Relaxed structures from a DFT study of an O vacancy holding one H in amorphous In-Sn-Zn oxide (In:Sn:Zn = 3:1:2)

They can include metastable forms and reference structures, such as a clean host or a free molecule. Learned potentials proposed many of the starting structures, and made any amorphous part.

A periodic cell (HIn30O84Sn10Zn20, charge +1), relaxed in r2SCAN:
145
Lattice="12.3148 0 0 0 12.3148 0 0 0 12.3148" pbc="T T T"
O 5.722 6.754 0.006
O 11.061 11.518 0.13
In 3.509 3.819 0.173
In 3.034 10.291 0.161
In 7.783 2.549 0.338
O 3.577 8.181 0.264
Zn 11.46 2.67 0.493
O 1.527 11.726 0.542
Zn 1.872 1.384 0.551
O 2.05 5.232 0.576
O 10.195 8.559 0.753
Zn 6.67 10.985 0.773
O 6.196 1.312 0.915
In 9.863 5.353 0.928
O 8.208 6.616 0.936
O 11.854 4.559 0.997
Zn 2.204 7.091 1.03
O 6.703 9.042 1.048
Sn 6.62 5.351 1.109
O 8.96 0.936 1.272
O 5.011 4.156 1.504
Sn 11.815 8.03 1.66
Zn 8.528 8.354 1.759
In 5.057 8.064 1.856
O 11.672 1.476 1.993
O 2.147 2.716 2.046
O 7.992 4.099 2.034
In 12.28 11.789 2.051
O 3.039 9.83 2.226
In 1.055 4.549 2.438
O 10.675 6.628 2.574
O 1.18 7.584 2.671
O 6.297 11.379 2.747
O 11.996 9.78 2.768
O 5.838 6.325 2.878
In 6.164 1.195 2.981
Sn 9.923 1.299 3.01
O 8.722 9.754 2.976
In 4.342 10.927 3.334
In 4.529 4.645 3.474
O 2.681 5.452 3.494
O 1.411 12.017 3.59
In 2.359 1.606 3.779
O 10.17 3.11 3.76
O 4.251 0.641 3.851
O 5.165 8.893 3.883
In 1.634 9.433 3.853
O 10.878 12.103 3.942
O 8.082 1.357 4.001
O 5.914 3.07 3.962
In 8.171 3.805 4.097
In 10.294 10.117 4.223
In 7.109 9.936 4.288
O 0.156 4.84 4.353
In 10.873 6.27 4.625
Zn 6.11 6.873 4.93
O 3.138 10.591 5.038
O 0.739 1.922 5.186
O 3.385 3.019 5.182
O 9.151 5.32 5.236
O 7.574 8.022 5.188
Zn 11.425 3.16 5.347
In 1.811 6.112 5.266
O 10.577 8.301 5.348
H 0.28 10.209 5.284
O 2.467 8.097 5.366
O 5.128 5.219 5.491
In 0.425 12.146 5.562
O 8.738 10.481 5.681
O 5.685 10.728 5.843
Zn 8.221 1.592 5.94
Zn 4.039 12.231 5.931
Sn 5.339 3.157 5.996
O 7.349 3.407 6.1
Sn 4.147 9.182 6.054
O 12.301 6.555 6.363
O 9.862 2.589 6.537
Sn 8.896 8.628 6.593
In 1.928 3.03 6.656
O 5.126 7.595 6.734
O 5.102 1.274 6.784
O 2.181 0.096 6.859
Zn 12.09 8.351 7.042
O 11.265 11.992 7.136
O 0.033 3.635 7.166
In 8.817 4.592 7.188
O 2.346 5.254 7.226
Zn 6.992 11.266 7.227
Zn 4.369 5.729 7.358
O 8.029 0.636 7.583
O 8.473 6.917 7.792
O 4.85 3.731 7.893
O 7.582 9.479 7.925
O 3.778 9.977 7.901
In 10.049 1.131 8.049
O 10.4 9.045 7.983
O 0.782 9.772 8.006
Sn 0.074 5.385 8.099
In 6.534 7.755 8.384
O 10.406 5.179 8.473
Sn 2.209 11.179 8.497
In 4.215 1.744 8.693
O 2.34 2.672 8.685
Sn 11.388 10.711 8.725
O 8.009 3.928 9.017
O 5.521 6.1 9.026
O 12.118 7.192 8.994
O 6.565 11.47 9.266
Zn 7.203 1.001 9.377
O 0.58 12.173 9.413
O 10.846 2.29 9.539
Zn 2.611 4.87 9.479
In 9.982 7.143 9.454
O 3.626 12.237 9.453
O 9.812 11.66 9.647
In 0.584 2.265 9.697
In 6.059 4.162 9.815
O 2.535 6.877 9.849
Zn 8.091 10.307 9.758
O 0.692 4.533 9.928
In 4.831 10.515 9.871
O 5.707 2.008 10.115
In 9.711 3.933 10.229
In 1.102 8.349 10.219
O 5.695 8.617 10.194
O 2.498 9.98 10.419
O 8.701 8.481 10.496
O 11.78 9.74 10.476
O 4.106 4.685 10.686
In 4.356 6.971 10.769
O 8.394 1.487 10.852
O 10.425 5.805 11.134
Zn 0.32 11.832 11.3
Zn 10.146 9.574 11.535
Zn 0.214 5.522 11.643
Sn 9.438 0.081 11.74
Zn 4.969 0.939 11.748
O 0.366 1.707 11.659
O 7.017 4.269 11.73
Zn 7.157 8.078 11.687
O 3.336 1.918 11.789
O 8.208 10.855 11.808
O 4.884 11.237 11.991
O 0.523 7.515 12.23
O 9.73 3.397 12.269

A periodic cell (HIn30O84Sn10Zn20, charge +1), relaxed in HSE06:
145
Lattice="12.3148 0 0 0 12.3148 0 0 0 12.3148" pbc="T T T"
In 3.525 3.86 0.143
O 11.053 11.527 0.108
In 3.022 10.313 0.18
In 7.79 2.545 0.339
O 3.619 8.203 0.316
Zn 11.452 2.677 0.506
Zn 1.865 1.425 0.577
O 2.064 5.239 0.597
O 1.518 11.765 0.556
O 10.218 8.542 0.756
Zn 6.67 10.974 0.777
O 6.201 1.323 0.927
In 9.897 5.373 0.893
O 11.869 4.566 0.994
O 8.223 6.57 0.953
Zn 2.218 7.112 1.031
O 6.746 9.029 1.007
Sn 6.631 5.325 1.1
O 8.959 0.935 1.257
O 4.991 4.19 1.496
Sn 11.831 8.032 1.673
Zn 8.546 8.335 1.742
In 5.132 8.04 1.823
O 11.637 1.445 1.974
O 7.953 4.054 2.043
O 2.103 2.712 2.102
In 12.292 11.787 2.073
O 2.958 9.919 2.233
In 1.066 4.558 2.446
O 10.698 6.627 2.569
O 1.19 7.597 2.678
O 6.287 11.377 2.75
O 11.992 9.779 2.768
O 5.86 6.309 2.864
In 6.142 1.185 2.983
Sn 9.902 1.271 2.999
O 8.701 9.714 2.991
In 4.343 10.897 3.33
In 4.539 4.652 3.468
O 2.685 5.424 3.535
O 1.375 12.043 3.638
In 2.352 1.603 3.814
O 10.163 3.061 3.769
O 5.186 8.891 3.796
O 4.235 0.613 3.853
In 1.632 9.428 3.861
O 10.841 12.078 3.914
O 8.066 1.353 3.99
O 5.875 3.048 3.963
In 8.181 3.781 4.089
In 10.273 10.104 4.208
O 0.151 4.867 4.342
In 7.095 9.912 4.292
In 10.866 6.272 4.62
Zn 6.099 6.881 4.91
O 3.147 10.559 5.028
O 0.745 1.914 5.236
O 3.378 2.998 5.215
O 9.175 5.282 5.234
O 7.562 8.02 5.212
Zn 11.421 3.141 5.348
In 1.801 6.12 5.272
O 10.555 8.293 5.332
H 0.285 10.187 5.289
O 2.467 8.093 5.378
O 5.14 5.207 5.479
In 0.444 12.136 5.6
O 8.725 10.467 5.668
Zn 8.221 1.584 5.94
O 5.665 10.688 5.853
Zn 4.04 12.226 5.919
Sn 5.334 3.147 5.986
O 7.345 3.4 6.074
Sn 4.111 9.188 6.106
O 12.303 6.57 6.364
O 9.857 2.577 6.557
Sn 8.897 8.632 6.59
In 1.922 3.069 6.662
O 5.119 7.607 6.721
O 5.102 1.274 6.78
O 2.194 0.029 6.867
Zn 12.091 8.37 7.033
O 0.034 3.682 7.145
In 8.828 4.556 7.178
O 2.355 5.272 7.238
Zn 6.99 11.251 7.229
O 11.28 11.989 7.154
Zn 4.394 5.719 7.334
O 8.037 0.625 7.586
O 8.482 6.938 7.789
O 4.856 3.724 7.878
O 7.589 9.472 7.923
O 3.759 9.955 7.941
O 10.409 9.062 7.959
O 0.79 9.773 8.033
In 10.05 1.114 8.055
Sn 0.048 5.405 8.092
In 6.537 7.753 8.357
O 10.394 5.19 8.462
Sn 2.206 11.176 8.528
In 4.209 1.738 8.674
O 2.32 2.617 8.654
Sn 11.397 10.707 8.738
O 8.011 3.955 9.017
O 5.529 6.107 9.014
O 12.117 7.192 8.999
O 6.562 11.455 9.269
Zn 7.196 0.986 9.386
In 9.985 7.151 9.438
O 0.578 12.159 9.423
O 3.637 12.232 9.446
O 10.853 2.315 9.507
Zn 2.608 4.953 9.456
O 9.824 11.664 9.643
In 0.581 2.304 9.693
Zn 8.106 10.303 9.747
In 6.056 4.161 9.801
O 0.707 4.556 9.899
O 2.545 6.926 9.9
In 4.833 10.52 9.891
O 5.693 2.012 10.091
In 9.711 3.939 10.219
In 1.091 8.369 10.226
O 5.698 8.618 10.171
O 8.724 8.477 10.488
O 11.758 9.709 10.459
O 2.491 9.989 10.455
O 4.102 4.708 10.659
In 4.38 6.99 10.767
O 8.402 1.479 10.857
O 10.434 5.803 11.111
Zn 0.317 11.914 11.319
O 0.375 1.75 11.646
Zn 0.234 5.534 11.643
Zn 7.169 8.075 11.649
Zn 10.154 9.58 11.553
Sn 9.428 0.073 11.74
O 6.988 4.239 11.729
Zn 4.966 0.958 11.762
O 3.345 1.952 11.835
O 8.213 10.855 11.8
O 4.873 11.24 11.995
O 0.533 7.527 12.247
O 9.723 3.42 12.259
O 5.753 6.738 12.301

A periodic cell (HIn30O84Sn10Zn20, charge -1), relaxed in r2SCAN:
145
Lattice="12.3148 0 0 0 12.3148 0 0 0 12.3148" pbc="T T T"
In 3.577 3.878 0.004
O 9.698 3.344 0.127
O 3.65 8.234 0.106
In 3.097 10.347 0.174
O 11.054 11.579 0.174
In 7.69 2.554 0.452
Zn 11.468 2.67 0.569
O 2.128 5.198 0.575
O 1.563 11.73 0.634
Zn 1.955 1.411 0.683
Zn 2.254 7.086 0.698
O 10.247 8.721 0.728
Zn 6.662 11.045 0.828
O 6.766 9.071 0.916
O 6.094 1.369 1.034
O 11.889 4.575 0.984
In 9.845 5.284 1.019
Sn 6.618 5.467 1.007
O 8.267 6.623 0.999
O 8.855 0.865 1.27
O 5.021 4.244 1.379
Sn 11.849 8.012 1.535
Zn 8.543 8.417 1.66
In 5.071 8.243 1.773
O 7.829 4.133 2.034
O 11.642 1.486 2.069
In 12.282 11.804 2.137
O 2.177 2.66 2.196
O 3.303 9.778 2.255
In 1.136 4.537 2.373
O 1.293 7.525 2.364
O 10.726 6.644 2.509
O 5.728 6.42 2.69
O 12.098 9.709 2.757
O 6.262 11.317 2.765
Sn 9.814 1.271 2.956
In 6.044 1.077 3.097
O 8.782 9.541 3.125
In 4.525 4.757 3.359
O 9.99 3.167 3.522
O 2.613 5.394 3.642
In 1.685 9.171 3.693
O 1.415 11.942 3.707
O 5.43 8.84 3.795
In 4.404 10.745 3.8
O 10.767 12.065 3.824
In 2.386 1.538 3.925
O 5.713 3.041 3.944
O 4.203 0.499 4.022
O 8.005 1.394 4.037
In 7.986 3.785 4.076
O 0.005 4.709 4.201
In 10.419 10.044 4.256
In 7.207 9.975 4.381
In 10.691 6.159 4.538
Zn 5.776 7.218 4.916
Zn 11.355 3.1 4.962
O 8.883 5.385 5.127
O 0.582 1.884 5.19
O 2.988 9.949 5.167
O 10.495 8.142 5.307
O 3.215 2.957 5.381
O 5.102 5.289 5.39
In 1.495 5.792 5.358
O 1.212 7.884 5.385
H 12.116 10.339 5.38
In 0.409 12.074 5.623
O 7.308 8.149 5.704
O 8.893 10.487 5.723
O 6.029 11.19 5.692
Zn 8.193 1.667 5.98
Sn 5.194 3.186 5.976
O 7.228 3.413 6.095
O 9.879 2.859 6.303
O 11.796 6.024 6.411
Zn 4.403 11.968 6.463
O 4.792 7.665 6.744
Sn 9.014 8.661 6.667
Zn 12.051 8.053 6.806
O 2.132 0.305 6.943
In 1.784 2.593 6.866
Sn 2.984 8.758 6.87
O 5.105 1.387 6.963
In 8.742 4.709 7.142
Zn 7.34 11.399 7.177
O 11.304 12.19 7.228
O 1.878 4.997 7.298
Zn 4.612 5.784 7.31
O 8.36 0.799 7.646
O 12.248 3.03 7.777
O 8.592 6.941 7.832
O 10.633 9.099 7.848
O 3.868 10.506 7.804
In 10.398 1.623 7.897
O 4.79 3.913 7.862
O 7.768 9.604 8.011
O 0.922 10.009 8.015
In 6.497 7.967 8.051
Sn 12.241 5.109 8.167
O 10.291 4.966 8.617
Sn 11.419 10.791 8.699
Sn 2.203 11.45 8.689
In 4.273 1.922 8.834
O 2.401 2.746 8.898
O 7.953 3.798 8.915
O 5.758 6.236 8.946
O 12.095 7.083 8.9
O 6.63 11.673 9.149
Zn 7.321 1.206 9.303
Zn 2.609 4.899 9.331
O 0.555 0.03 9.537
In 9.997 7.048 9.509
O 3.656 0.122 9.639
O 2.616 6.947 9.673
In 0.544 2.341 9.85
In 6.122 4.301 9.805
Zn 8.082 10.411 9.807
In 4.927 10.716 9.842
O 9.85 11.465 9.83
O 10.724 2.161 9.862
O 0.703 4.562 10.029
In 1.133 8.378 10.024
O 5.721 8.778 9.973
O 5.785 2.146 10.19
In 9.489 3.818 10.376
O 11.924 9.787 10.424
O 2.567 10.058 10.391
O 8.826 8.52 10.495
O 4.15 4.809 10.558
In 4.45 7.109 10.577
O 8.33 1.563 10.941
O 10.329 5.73 11.192
Zn 10.268 9.634 11.424
Zn 0.321 11.927 11.407
Zn 7.204 8.184 11.521
Zn 0.077 5.533 11.603
Sn 9.429 0.117 11.706
O 7.173 4.32 11.675
Zn 5.005 0.98 11.775
O 0.446 1.749 11.808
O 3.361 1.943 11.835
O 8.095 10.971 11.794
O 5.867 6.81 12.048
O 0.492 7.479 12.048
O 4.929 11.29 11.973

A periodic cell (HIn30O84Sn10Zn20, charge -1), relaxed in HSE06:
145
Lattice="12.3148 0 0 0 12.3148 0 0 0 12.3148" pbc="T T T"
In 3.585 3.895 0.032
O 9.685 3.398 0.081
O 3.648 8.244 0.154
In 3.078 10.356 0.196
O 11.034 11.562 0.152
In 7.716 2.565 0.43
Zn 11.447 2.692 0.566
O 2.131 5.194 0.605
O 1.549 11.752 0.642
Zn 1.936 1.439 0.682
Zn 2.242 7.087 0.716
O 10.257 8.659 0.697
Zn 6.649 11.01 0.829
O 6.11 1.419 1.026
O 11.88 4.596 0.974
In 9.858 5.341 0.956
O 8.247 6.617 1.013
O 6.777 9.048 0.958
Sn 6.604 5.447 1.055
O 8.859 0.88 1.254
O 4.984 4.273 1.433
Sn 11.86 8.025 1.545
Zn 8.578 8.419 1.695
In 5.075 8.232 1.786
O 11.598 1.453 2.02
O 7.814 4.116 2.048
O 2.103 2.651 2.224
In 12.299 11.812 2.159
O 3.271 9.814 2.265
In 1.121 4.539 2.381
O 1.289 7.545 2.376
O 10.722 6.66 2.498
O 5.73 6.423 2.728
O 12.109 9.726 2.744
O 6.26 11.344 2.747
Sn 9.799 1.247 2.949
O 8.839 9.701 3.03
In 6.035 1.105 3.069
In 4.519 4.78 3.407
O 9.985 3.117 3.537
O 2.595 5.36 3.673
In 1.692 9.181 3.708
O 1.4 11.959 3.739
O 5.422 8.875 3.769
In 4.405 10.768 3.788
O 10.777 12.087 3.838
O 4.189 0.515 3.902
In 2.384 1.54 3.938
O 7.991 1.388 4.024
O 5.699 3.048 3.97
In 7.995 3.764 4.074
O 12.296 4.728 4.192
In 7.237 10.002 4.292
In 10.431 10.07 4.255
In 10.684 6.178 4.526
Zn 5.866 7.255 4.912
Zn 11.349 3.103 4.966
O 8.922 5.332 5.13
O 0.579 1.888 5.201
O 3.034 9.927 5.162
O 1.173 7.888 5.338
O 10.507 8.162 5.268
O 3.217 2.923 5.411
O 5.104 5.286 5.416
In 1.466 5.819 5.355
O 7.516 8.131 5.366
H 12.128 10.346 5.386
O 6.072 11.195 5.647
In 0.402 12.088 5.647
O 8.899 10.499 5.709
Zn 8.191 1.668 5.976
Sn 5.188 3.184 5.99
O 7.223 3.406 6.094
O 9.875 2.832 6.326
O 11.785 6.041 6.399
Sn 8.992 8.641 6.596
Zn 4.532 11.903 6.566
O 5.027 7.708 6.782
Zn 12.057 8.081 6.766
In 1.772 2.589 6.87
Sn 3.111 8.723 6.856
O 2.051 0.305 6.992
O 5.078 1.387 6.977
In 8.744 4.682 7.134
Zn 7.426 11.366 7.115
O 1.851 5.008 7.285
Zn 4.726 5.811 7.315
O 11.286 12.152 7.251
O 8.351 0.785 7.643
O 12.245 3.045 7.769
O 8.553 6.948 7.79
O 10.598 9.071 7.821
O 3.864 10.498 7.828
In 10.389 1.585 7.896
O 4.809 3.915 7.87
O 7.752 9.565 7.944
Sn 12.242 5.121 8.143
O 0.917 9.974 8.052
In 6.561 7.935 8.251
O 10.291 5.006 8.578
Sn 11.406 10.745 8.704
Sn 2.176 11.436 8.693
In 4.25 1.923 8.838
O 2.389 2.746 8.892
O 7.957 3.864 8.942
O 12.107 7.076 8.89
O 5.75 6.218 9.039
O 6.615 11.61 9.135
Zn 7.307 1.132 9.319
Zn 2.596 4.913 9.337
In 10.015 7.084 9.446
O 0.53 12.312 9.55
O 3.638 0.113 9.618
O 2.615 6.952 9.736
O 10.716 2.192 9.824
In 0.527 2.362 9.825
In 6.11 4.269 9.834
Zn 8.077 10.381 9.78
O 9.84 11.425 9.833
In 4.902 10.714 9.871
O 0.684 4.571 10.009
In 1.134 8.383 10.009
O 5.7 8.778 10.05
O 5.779 2.12 10.167
In 9.526 3.858 10.333
O 11.867 9.699 10.385
O 2.557 10.061 10.415
O 8.778 8.482 10.455
O 4.132 4.788 10.574
In 4.436 7.093 10.641
O 8.335 1.52 10.941
O 10.325 5.764 11.147
Zn 10.239 9.617 11.42
Zn 0.295 12.009 11.431
Zn 0.079 5.558 11.586
Zn 7.217 8.137 11.587
Sn 9.397 0.073 11.72
O 7.101 4.311 11.714
Zn 5.002 0.993 11.802
O 0.436 1.787 11.782
O 8.086 10.928 11.795
O 3.369 1.966 11.872
O 4.906 11.294 11.983
O 5.835 6.797 12.119
O 0.497 7.488 12.067

A periodic cell (HIn30O84Sn10Zn20, charge +1), relaxed in r2SCAN:
145
Lattice="12.3148 0 0 0 12.3148 0 0 0 12.3148" pbc="T T T"
In 3.025 10.261 0.081
O 11.057 11.505 0.113
In 3.521 3.82 0.18
O 3.612 8.207 0.152
In 7.782 2.572 0.376
O 2.035 5.233 0.47
O 1.528 11.663 0.458
Zn 1.878 1.364 0.611
Zn 11.478 2.68 0.551
Zn 2.216 7.091 0.747
Zn 6.544 11.032 0.824
O 6.193 1.334 0.99
O 11.851 4.59 0.998
In 9.846 5.333 0.979
O 8.267 6.698 0.956
O 10.204 8.83 0.951
Sn 6.658 5.447 1.075
O 6.641 9.091 1.102
O 8.942 0.945 1.306
O 5.057 4.234 1.462
Sn 11.814 7.995 1.632
Zn 8.464 8.439 1.794
In 4.975 8.192 1.932
O 11.696 1.446 1.998
O 2.171 2.849 1.972
In 0.006 11.737 2
O 8.009 4.172 2.051
O 3.183 9.647 2.195
In 1.09 4.734 2.393
O 1.209 7.323 2.483
O 10.681 6.634 2.587
O 5.866 6.432 2.816
O 12.205 9.673 2.839
O 5.944 11.371 2.785
Sn 9.944 1.257 3.025
O 8.563 9.858 3.035
In 6.154 1.197 3.065
In 3.822 11.308 3.222
O 1.754 12.212 3.224
In 4.634 4.767 3.434
O 2.736 5.411 3.551
In 1.78 8.977 3.746
In 2.382 1.907 3.777
O 10.153 3.064 3.794
O 10.947 11.98 3.774
O 8.071 1.314 4.045
O 5.886 3.126 3.993
O 4.243 0.84 4.063
In 8.178 3.834 4.112
O 5.098 8.741 4.12
In 10.277 10.042 4.131
O 0.188 4.777 4.335
In 6.932 10.026 4.309
In 10.938 6.238 4.639
Zn 6.04 7.026 4.967
O 2.932 10.51 4.977
O 0.687 1.756 5.098
O 9.183 5.34 5.235
O 7.551 8.165 5.244
O 10.625 8.295 5.331
In 0.731 11.89 5.267
O 3.264 3.143 5.38
Zn 11.449 3.109 5.352
In 1.895 5.829 5.404
O 2.474 7.913 5.408
O 5.1 5.317 5.506
O 8.961 10.567 5.761
O 5.65 10.827 5.893
Zn 8.186 1.654 5.984
Sn 5.295 3.271 6.04
Sn 4.096 9.178 6
Zn 4.207 12.294 5.987
O 7.336 3.476 6.107
O 0.013 6.495 6.343
O 9.862 2.599 6.584
Sn 8.942 8.67 6.592
H 10.125 11.452 6.573
O 2.276 0.231 6.816
In 1.839 2.482 6.761
O 5.099 7.665 6.841
O 5.156 1.397 6.871
Zn 12.143 8.292 7.045
O 0.125 3.582 7.119
O 10.892 11.884 7.088
In 8.849 4.622 7.193
Zn 6.963 11.313 7.301
Zn 4.369 5.821 7.439
O 2.327 5.389 7.456
O 8.001 0.682 7.628
O 8.5 6.947 7.791
O 0.717 9.899 7.83
O 3.73 10.061 7.814
O 7.645 9.548 7.938
O 4.866 3.828 7.959
O 10.431 8.991 8.008
Sn 0.153 5.342 8.081
In 9.972 1.212 8.173
In 6.578 7.823 8.379
O 10.464 5.175 8.47
Sn 2.178 11.232 8.454
Sn 11.338 10.681 8.741
In 4.26 1.821 8.778
O 2.349 2.651 8.779
O 8.041 3.924 9.015
O 12.174 7.189 8.951
O 5.607 6.157 9.068
O 6.539 11.511 9.287
O 0.484 12.199 9.301
Zn 7.192 1.028 9.443
In 10.018 7.148 9.428
O 3.598 12.28 9.42
Zn 2.659 4.882 9.478
O 10.862 2.342 9.595
O 9.797 11.646 9.71
In 0.591 2.341 9.802
In 6.108 4.215 9.842
Zn 8.06 10.334 9.823
In 4.791 10.558 9.834
O 0.708 4.54 9.945
O 2.563 6.882 9.938
O 5.732 2.056 10.205
In 1.128 8.336 10.187
O 5.728 8.707 10.169
In 9.698 3.977 10.273
O 2.478 10.01 10.316
O 8.769 8.527 10.541
O 11.832 9.739 10.462
O 4.149 4.688 10.697
In 4.429 6.998 10.736
O 8.413 1.496 10.89
O 10.411 5.842 11.147
Zn 0.288 11.871 11.246
Zn 0.167 5.511 11.614
Zn 10.23 9.517 11.55
O 0.367 1.664 11.707
O 7.115 4.319 11.734
Zn 7.167 8.18 11.703
Sn 9.388 0.046 11.804
Zn 4.974 0.964 11.807
O 3.327 1.905 11.823
O 8.072 10.9 11.853
O 4.835 11.27 11.974
O 0.441 7.536 12.158
O 9.747 3.399 12.305
O 5.8 6.82 12.252

A periodic cell (HIn30O84Sn10Zn20, charge +1), relaxed in HSE06:
145
Lattice="12.3148 0 0 0 12.3148 0 0 0 12.3148" pbc="T T T"
In 3.021 10.257 0.088
O 11.044 11.525 0.11
In 3.525 3.841 0.173
O 3.64 8.204 0.196
In 7.787 2.579 0.356
Zn 11.475 2.7 0.539
O 2.042 5.234 0.497
O 1.52 11.656 0.459
Zn 1.866 1.375 0.637
Zn 2.212 7.099 0.758
Zn 6.531 11.001 0.824
O 10.211 8.796 0.948
O 6.193 1.369 0.991
O 11.852 4.61 0.99
In 9.856 5.35 0.951
O 8.265 6.669 0.971
Sn 6.65 5.437 1.073
O 6.651 9.064 1.113
O 8.937 0.966 1.276
O 5.031 4.267 1.467
Sn 11.826 7.999 1.642
Zn 8.48 8.424 1.81
O 11.677 1.457 1.976
O 2.142 2.855 2.013
In 4.98 8.203 1.95
In -0.001 11.755 2.007
O 7.988 4.159 2.053
O 3.187 9.671 2.203
In 1.088 4.726 2.401
O 1.223 7.375 2.499
O 10.698 6.634 2.581
O 5.851 6.434 2.799
O 12.195 9.686 2.807
O 5.954 11.378 2.78
In 6.152 1.214 3.05
Sn 9.923 1.268 2.986
O 8.571 9.807 3.094
In 3.838 11.334 3.191
O 1.785 12.227 3.175
In 4.626 4.781 3.437
O 2.724 5.39 3.585
O 10.858 11.97 3.661
In 2.379 1.891 3.791
O 10.144 3.039 3.803
In 1.759 9.053 3.752
O 4.256 0.849 4.036
O 8.058 1.336 4.023
O 5.862 3.134 3.991
In 8.178 3.822 4.104
O 5.116 8.731 4.115
In 10.291 10.055 4.165
O 0.173 4.811 4.32
In 6.922 10.005 4.308
In 10.922 6.241 4.633
Zn 6.042 7.029 4.971
O 3.032 10.555 4.97
O 0.689 1.709 5.101
O 9.19 5.313 5.233
Zn 11.456 3.086 5.344
O 7.547 8.174 5.284
O 10.606 8.281 5.333
In 0.755 11.806 5.272
O 3.26 3.1 5.4
In 1.875 5.881 5.399
O 2.476 7.964 5.381
O 5.106 5.307 5.502
O 9.017 10.564 5.806
O 5.686 10.809 5.893
Zn 8.191 1.652 5.981
Sn 5.286 3.259 6.026
Sn 4.111 9.188 5.995
Zn 4.207 12.275 5.969
O 7.33 3.468 6.088
O 0.011 6.508 6.338
O 9.861 2.589 6.6
Sn 8.95 8.673 6.606
H 10.114 11.417 6.628
O 2.271 0.209 6.835
In 1.822 2.437 6.752
O 5.096 7.675 6.832
O 5.144 1.391 6.856
Zn 12.136 8.305 7.048
O 0.151 3.603 7.086
In 8.857 4.591 7.183
O 10.863 11.867 7.156
Zn 6.979 11.299 7.313
Zn 4.379 5.809 7.419
O 2.321 5.441 7.451
O 8.004 0.684 7.636
O 8.506 6.961 7.798
O 3.729 10.065 7.804
O 4.873 3.817 7.941
O 7.651 9.533 7.949
O 0.737 9.864 7.914
O 10.441 8.991 8.017
Sn 0.153 5.346 8.059
In 9.966 1.2 8.179
O 10.469 5.175 8.443
In 6.574 7.817 8.365
Sn 2.183 11.229 8.462
In 4.251 1.814 8.751
O 2.332 2.61 8.756
Sn 11.348 10.673 8.772
O 8.043 3.966 9.022
O 12.177 7.173 8.955
O 5.596 6.16 9.058
O 6.537 11.493 9.295
O 0.491 12.176 9.316
In 10.021 7.146 9.412
O 3.606 12.273 9.412
Zn 7.178 1.011 9.451
Zn 2.649 4.939 9.479
O 10.872 2.354 9.565
O 9.802 11.621 9.744
In 0.594 2.362 9.8
In 6.096 4.217 9.833
Zn 8.063 10.315 9.829
In 4.787 10.556 9.836
O 0.711 4.548 9.922
O 2.563 6.909 9.996
O 5.722 8.706 10.15
O 5.712 2.056 10.176
In 9.714 3.987 10.248
In 1.122 8.353 10.17
O 2.501 9.999 10.333
O 8.78 8.511 10.544
O 11.828 9.72 10.476
O 4.139 4.691 10.684
In 4.442 7.013 10.737
O 8.418 1.481 10.887
O 10.41 5.842 11.12
Zn 0.282 11.903 11.262
Zn 0.174 5.533 11.607
Zn 10.23 9.51 11.562
O 0.379 1.691 11.694
O 7.072 4.298 11.738
Zn 7.179 8.157 11.703
Sn 9.371 0.031 11.801
Zn 4.971 0.975 11.813
O 3.332 1.922 11.88
O 8.066 10.892 11.864
O 4.822 11.267 11.979
O 5.829 6.795 12.214
O 0.445 7.547 12.171
O 9.739 3.427 12.279
